Relaxed structures: Fm-3m CaF2(110) on R-3m Sr3V2O8(01-12)

2 cells of CaF2(110) on 1 of Sr3V2O8(01-12), with [001] along [2-1-10]; the film is strained by +2.8% and −3.0% in the plane and +0.7% along its normal. The learned potential PET-MAD placed the film on the substrate, for up to three pairs of terminations. DFT then relaxed up to 6 Å on each side of the interface, with the rest of the substrate held and the rest of the film rigid, and the same atoms of each slab alone.

The strained slab of Fm-3m CaF2(110) alone (20 Ca and 40 F atoms), relaxed in r2SCAN+rVV10:
60
Lattice="5.5787 0 0 0 7.4446 0 0 0 30.72" pbc="T T F"
F 1.761 1.724 6.661
F 4.414 1.724 6.662
F 1.761 5.446 6.661
F 4.414 5.446 6.662
Ca 3.087 3.585 6.848
Ca 3.087 7.307 6.848
Ca 0.298 1.724 8.518
Ca 0.298 5.446 8.518
F 1.699 3.585 8.629
F 4.476 3.585 8.629
F 1.699 7.307 8.629
F 4.476 7.307 8.629
F 1.676 1.725 10.526
F 4.498 1.725 10.526
F 1.676 5.447 10.526
F 4.498 5.447 10.526
Ca 3.087 3.586 10.562
Ca 3.087 7.308 10.562
Ca 0.298 1.726 12.462
F 1.709 3.587 12.461
F 4.465 3.586 12.461
Ca 0.298 5.448 12.462
F 1.709 7.309 12.461
F 4.465 7.309 12.461
F 1.675 1.725 14.393
F 4.498 1.725 14.393
Ca 3.087 3.587 14.394
F 1.675 5.447 14.393
F 4.498 5.448 14.393
Ca 3.087 7.309 14.394
Ca 0.298 1.726 16.326
F 1.709 3.587 16.325
F 4.465 3.586 16.326
Ca 0.298 5.448 16.326
F 1.709 7.309 16.325
F 4.465 7.309 16.326
F 1.675 1.725 18.258
F 4.498 1.725 18.257
Ca 3.087 3.587 18.258
F 1.675 5.447 18.258
F 4.498 5.448 18.257
Ca 3.087 7.309 18.258
Ca 0.298 1.725 20.164
F 1.711 3.585 20.2
F 4.465 3.585 20.2
Ca 0.298 5.447 20.164
F 1.711 7.308 20.2
F 4.465 7.308 20.2
F 1.683 1.724 22.097
F 4.487 1.723 22.098
F 1.683 5.446 22.097
F 4.487 5.445 22.098
Ca 3.086 3.585 22.215
Ca 3.086 7.307 22.215
Ca 0.297 1.723 23.873
Ca 0.297 5.446 23.873
F 1.62 3.585 24.075
F 4.553 3.583 24.081
F 1.62 7.307 24.075
F 4.553 7.306 24.081
